Relaxed surfaces of CeZr3C2N2 (R-3m)

Miller indices refer to the conventional cell with roughly a = 3.3 Å, c = 33.2 Å. A slab's termination, or an adsorbate's site, needn't be the most stable one. Unless it was free, the lattice is the bulk crystal's, which may come from another functional.

A (01-18) slab (20 C, 10 Ce, 20 N and 30 Zr atoms), relaxed in r2SCAN:
80
Lattice="3.3434 0 0 0 27.1021 0 0 0 25.3107" pbc="T T F"
Ce 0 0.07 7.763
Ce 0 13.621 7.763
C 1.672 8.464 7.931
N 1.672 11.725 7.924
C 1.672 22.015 7.931
N 1.672 25.276 7.924
N 1.672 1.865 7.978
C 1.672 5.107 7.961
Zr 0 6.764 8.035
Zr 0 10.046 8.013
N 1.672 15.416 7.978
C 1.672 18.658 7.961
Zr 0 20.315 8.035
Zr 0 23.597 8.013
Zr 0 3.509 8.079
Zr 0 17.06 8.079
N 0 10.035 10.124
N 0 23.586 10.124
N 0 0.19 10.24
N 0 13.741 10.24
Zr 1.672 1.812 10.317
C 0 3.442 10.267
Zr 1.672 5.127 10.336
C 0 6.791 10.268
Zr 1.672 8.409 10.284
Ce 1.672 11.912 10.308
Zr 1.672 15.364 10.317
C 0 16.993 10.267
Zr 1.672 18.678 10.336
C 0 20.342 10.268
Zr 1.672 21.96 10.284
Ce 1.672 25.463 10.308
N 1.672 8.381 12.54
N 1.672 21.932 12.54
C 1.672 1.798 12.639
Zr 0 6.787 12.614
C 1.672 15.349 12.639
Zr 0 20.338 12.614
Zr 0 0.165 12.696
Zr 0 3.476 12.655
C 1.672 5.154 12.672
Ce 0 10.251 12.655
Zr 0 13.716 12.696
Zr 0 17.027 12.655
C 1.672 18.705 12.672
Ce 0 23.802 12.655
N 1.672 12.122 12.77
N 1.672 25.673 12.77
C 0 0.161 15.043
Zr 1.672 1.825 14.975
C 0 3.51 15.043
Zr 1.672 5.139 14.994
Ce 1.672 8.591 15.003
Zr 1.672 12.094 15.027
C 0 13.712 15.043
Zr 1.672 15.376 14.975
C 0 17.061 15.043
Zr 1.672 18.69 14.994
Ce 1.672 22.142 15.003
Zr 1.672 25.645 15.027
N 0 6.762 15.071
N 0 20.313 15.071
N 0 10.468 15.187
N 0 24.019 15.187
Zr 0 3.443 17.231
Zr 0 16.994 17.231
Zr 0 0.188 17.276
C 1.672 1.845 17.349
N 1.672 5.087 17.332
Zr 0 10.457 17.298
Zr 0 13.739 17.276
C 1.672 15.396 17.349
N 1.672 18.638 17.332
Zr 0 24.008 17.298
N 1.672 8.778 17.387
C 1.672 12.039 17.38
N 1.672 22.329 17.387
C 1.672 25.59 17.38
Ce 0 6.881 17.547
Ce 0 20.433 17.547

A (0 1 -1 11) slab (20 C, 10 Ce, 20 N and 30 Zr atoms, net moment 2 μB), relaxed in r2SCAN with the first 30 atoms held:
80
Lattice="3.3434 0 0 0 30.7718 0 0 0 25.8518" pbc="T T F"
N 1.672 7.583 10.993
N 0 22.969 10.993
Ce 0 9.392 11.384
Ce 1.672 24.778 11.384
N 1.672 11.201 11.775
N 0 26.587 11.775
Zr 0 12.816 11.981
Zr 1.672 28.202 11.981
C 1.672 14.426 12.183
C 0 29.812 12.183
Zr 1.672 0.7 12.432
Zr 0 16.086 12.432
C 0 2.36 12.681
C 1.672 17.746 12.681
Zr 1.672 3.97 12.882
Zr 0 19.356 12.882
N 0 5.586 13.089
N 1.672 20.971 13.089
Ce 1.672 7.394 13.48
Ce 0 22.78 13.48
N 0 9.203 13.87
N 1.672 24.589 13.87
Zr 1.672 10.818 14.077
Zr 0 26.204 14.077
C 0 12.428 14.278
C 1.672 27.814 14.278
Zr 1.672 14.088 14.527
Zr 0 29.474 14.527
C 1.672 0.362 14.777
C 0 15.748 14.777
Zr 1.672 1.587 7.904
Zr 0 16.972 7.904
C 0 3.023 8.024
C 1.672 18.408 8.024
Zr 1.672 4.742 8.397
Zr 0 20.128 8.397
C 0 6.346 8.541
C 1.672 21.732 8.541
Zr 1.672 7.93 8.877
Zr 0 23.316 8.877
N 0 9.556 8.988
N 1.672 24.942 8.988
Ce 1.672 11.426 9.211
Ce 0 26.812 9.211
N 0 13.193 9.699
N 1.672 28.578 9.699
C 1.672 1.019 10.015
Zr 1.672 14.735 9.965
C 0 16.405 10.015
Zr 0 30.121 9.965
Zr 0 2.69 10.396
Zr 1.672 18.076 10.396
C 1.672 4.35 10.593
C 0 19.736 10.593
Zr 0 5.953 10.868
Zr 1.672 21.339 10.868
Zr 0 1.993 14.984
Zr 1.672 17.379 14.984
N 1.672 3.566 15.344
N 0 18.952 15.344
Ce 0 5.425 15.778
N 1.672 7.307 15.837
Ce 1.672 20.811 15.778
N 0 22.693 15.837
Zr 0 8.883 16.014
Zr 1.672 24.269 16.014
C 1.672 10.439 16.344
C 0 25.825 16.344
Zr 0 12.102 16.512
Zr 1.672 27.487 16.512
C 1.672 13.719 16.83
C 0 29.105 16.83
Zr 0 15.299 16.936
Zr 1.672 30.685 16.936
N 0 1.463 17.288
N 1.672 16.849 17.288
N 0 4.487 17.776
N 1.672 19.873 17.776
Ce 1.672 3.126 17.863
Ce 0 18.512 17.863

A (0 1 -1 11) slab (20 C, 10 Ce, 20 N and 30 Zr atoms), relaxed in r2SCAN:
80
Lattice="3.3434 0 0 0 30.7718 0 0 0 26.0584" pbc="T T F"
Ce 0 0.443 7.667
N 1.672 2.014 8.142
N 0 17.466 8.382
Zr 1.672 18.729 8.465
Zr 0 3.615 8.579
C 1.672 5.155 8.741
C 0 20.493 8.686
Zr 1.672 21.987 8.937
Zr 0 6.759 9.107
C 0 23.721 9.118
C 1.672 8.403 9.263
Zr 1.672 25.225 9.381
N 0 26.901 9.514
Zr 0 9.943 9.559
Ce 1.672 28.705 9.625
N 1.672 11.598 9.675
Ce 0 13.454 9.767
N 0 30.677 10.021
N 1.672 15.119 10.303
Zr 0 16.789 10.343
Zr 1.672 1.476 10.452
C 0 3.109 10.702
C 1.672 18.396 10.687
Zr 0 20.058 10.967
Zr 1.672 4.761 11.096
C 1.672 21.712 11.187
C 0 6.398 11.324
Zr 0 23.309 11.406
N 1.672 24.922 11.482
Zr 1.672 7.991 11.589
N 0 9.61 11.646
Ce 0 26.759 11.901
Ce 1.672 11.423 12.076
N 1.672 28.587 12.149
N 0 13.21 12.285
Zr 0 30.178 12.396
Zr 1.672 14.85 12.531
C 1.672 1.03 12.68
C 0 16.427 12.783
Zr 0 2.699 13.029
Zr 1.672 18.085 13.029
C 0 19.743 13.275
C 1.672 4.367 13.377
Zr 1.672 21.319 13.528
Zr 0 5.991 13.662
N 0 22.959 13.774
N 1.672 7.582 13.909
Ce 1.672 24.747 13.982
Ce 0 9.41 14.157
N 0 26.559 14.413
Zr 1.672 28.178 14.469
N 1.672 11.248 14.576
Zr 0 12.86 14.652
C 0 29.771 14.733
C 1.672 14.458 14.871
Zr 1.672 0.636 14.962
Zr 0 16.111 15.092
C 0 2.289 15.355
C 1.672 17.773 15.372
Zr 1.672 3.921 15.605
Zr 0 19.38 15.715
N 1.672 21.051 15.756
N 0 5.492 16.037
Ce 0 22.715 16.291
Ce 1.672 7.464 16.433
N 1.672 24.571 16.384
N 0 9.268 16.544
Zr 0 26.226 16.499
Zr 1.672 10.944 16.677
C 1.672 27.766 16.795
C 0 12.448 16.94
Zr 0 29.411 16.951
Zr 1.672 14.183 17.121
C 1.672 0.242 17.316
C 0 15.676 17.372
Zr 0 1.782 17.479
Zr 1.672 17.441 17.594
N 0 18.703 17.677
N 1.672 3.383 17.916
Ce 0 4.954 18.391

A (01-15) slab (16 C, 8 Ce, 16 N and 24 Zr atoms), relaxed in r2SCAN:
64
Lattice="3.3434 0 0 0 24.2736 0 0 0 26.2069" pbc="T T F"
Ce 0 24.111 7.712
N 1.672 22.497 8.176
N 0 9.931 8.25
Zr 1.672 8.63 8.471
Zr 0 20.88 8.728
C 0 6.964 8.815
C 1.672 19.352 8.931
Zr 1.672 5.427 9.203
Zr 0 17.728 9.32
C 0 3.767 9.5
C 1.672 16.097 9.514
Zr 1.672 2.264 9.924
Zr 0 14.558 9.883
Ce 0 11.152 9.987
N 0 0.621 10.13
N 1.672 12.939 10.062
N 1.672 9.142 10.559
Ce 1.672 23.173 10.579
N 0 21.303 10.819
Zr 0 7.517 11.026
Zr 1.672 19.744 11.264
C 1.672 5.946 11.39
C 0 18.159 11.528
Zr 0 4.318 11.806
Zr 1.672 16.529 11.844
C 1.672 2.67 12.123
C 0 14.861 12.06
Zr 1.672 13.238 12.354
Zr 0 1.093 12.541
N 0 11.66 12.629
Ce 1.672 9.855 12.901
N 1.672 23.793 12.968
N 0 8.011 13.238
Ce 0 21.949 13.304
N 1.672 20.144 13.576
Zr 1.672 6.437 13.665
Zr 0 18.566 13.851
C 0 4.86 14.083
C 1.672 16.943 14.146
Zr 1.672 3.213 14.4
Zr 0 15.276 14.362
C 1.672 13.645 14.677
C 0 1.585 14.816
Zr 0 12.061 14.941
Zr 1.672 0.013 15.179
N 1.672 10.502 15.387
Ce 0 8.632 15.627
N 0 22.662 15.647
N 1.672 6.91 16.074
N 0 18.865 16.144
Ce 1.672 20.652 16.219
Zr 0 5.267 16.282
Zr 1.672 17.247 16.323
C 1.672 3.764 16.706
C 0 15.707 16.691
Zr 1.672 14.076 16.886
Zr 0 2.103 17.002
C 0 12.452 17.275
C 1.672 0.566 17.391
Zr 1.672 10.925 17.477
Zr 0 23.174 17.734
N 0 9.308 18.03
N 1.672 21.873 17.955
Ce 1.672 7.693 18.493

A (01-15) slab (16 C, 8 Ce, 16 N and 24 Zr atoms), relaxed in r2SCAN with the first 24 atoms held:
64
Lattice="3.3434 0 0 0 24.2736 0 0 0 25.9491" pbc="T T F"
Zr 0 5.263 11.068
Zr 1.672 17.4 11.068
C 1.672 3.683 11.436
C 0 15.82 11.436
Zr 0 2.039 11.775
Zr 1.672 14.176 11.775
C 1.672 0.395 12.115
C 0 12.532 12.115
Zr 1.672 10.952 12.482
Zr 0 23.088 12.482
N 0 9.364 12.846
N 1.672 21.501 12.846
Ce 1.672 7.532 13.103
Ce 0 19.669 13.103
N 0 5.699 13.361
N 1.672 17.836 13.361
Zr 1.672 4.112 13.725
Zr 0 16.249 13.725
C 0 2.532 14.092
C 1.672 14.668 14.092
Zr 1.672 0.888 14.432
Zr 0 13.024 14.432
C 1.672 11.381 14.771
C 0 23.517 14.771
Ce 1.672 9.641 7.596
Ce 0 21.778 7.596
N 0 8.011 8.026
N 1.672 20.148 8.026
Zr 1.672 6.39 8.567
Zr 0 18.527 8.567
C 0 4.84 8.788
C 1.672 16.977 8.788
Zr 1.672 3.193 9.226
Zr 0 15.33 9.226
C 0 1.558 9.472
C 1.672 13.695 9.472
Zr 1.672 0.006 9.888
Zr 0 12.143 9.888
N 1.672 10.519 10.066
N 0 22.656 10.066
Ce 0 8.758 10.426
Ce 1.672 20.895 10.426
N 1.672 6.832 10.641
N 0 18.969 10.641
Zr 0 9.814 15.088
Zr 1.672 21.951 15.088
N 1.672 8.194 15.523
N 0 20.331 15.523
N 1.672 4.497 16.013
Ce 0 6.251 16.033
N 0 16.634 16.013
Ce 1.672 18.388 16.033
Zr 0 2.898 16.272
Zr 1.672 15.035 16.272
C 1.672 1.394 16.694
C 0 13.531 16.694
Zr 1.672 11.868 16.974
Zr 0 24.005 16.974
C 0 10.339 17.319
C 1.672 22.476 17.319
Zr 1.672 8.676 17.639
Zr 0 20.813 17.639
N 0 7.385 17.825
N 1.672 19.522 17.825

A (0001) slab (8 C, 4 Ce, 8 N and 12 Zr atoms, net moment 1.8 μB), relaxed in r2SCAN:
32
Lattice="3.3434 0 0 0 5.7909 0 0 0 37.8523" pbc="T T F"
Ce 0 5.569 8.024
N 1.672 0.804 9.303
N 0 3.974 9.498
Zr 0 1.974 10.608
Zr 1.672 4.798 10.75
C 1.672 2.865 11.942
C 0 0.031 12.009
Zr 1.672 0.965 13.349
Zr 0 3.852 13.389
C 0 1.936 14.732
C 1.672 4.821 14.73
Zr 1.672 2.892 16.04
Zr 0 5.79 16.036
N 1.672 0.966 17.352
N 0 3.859 17.353
Ce 0 1.93 18.926
Ce 1.672 4.826 18.926
N 0 0.002 20.499
N 1.672 2.894 20.501
Zr 1.672 0.969 21.812
Zr 0 3.861 21.817
C 0 1.925 23.12
C 1.672 4.831 23.123
Zr 0 0.009 24.463
Zr 1.672 2.895 24.503
C 0 3.829 25.843
C 1.672 0.995 25.911
Zr 1.672 4.854 27.102
Zr 0 1.886 27.244
N 0 5.678 28.354
N 1.672 3.057 28.55
Ce 0 4.082 29.828
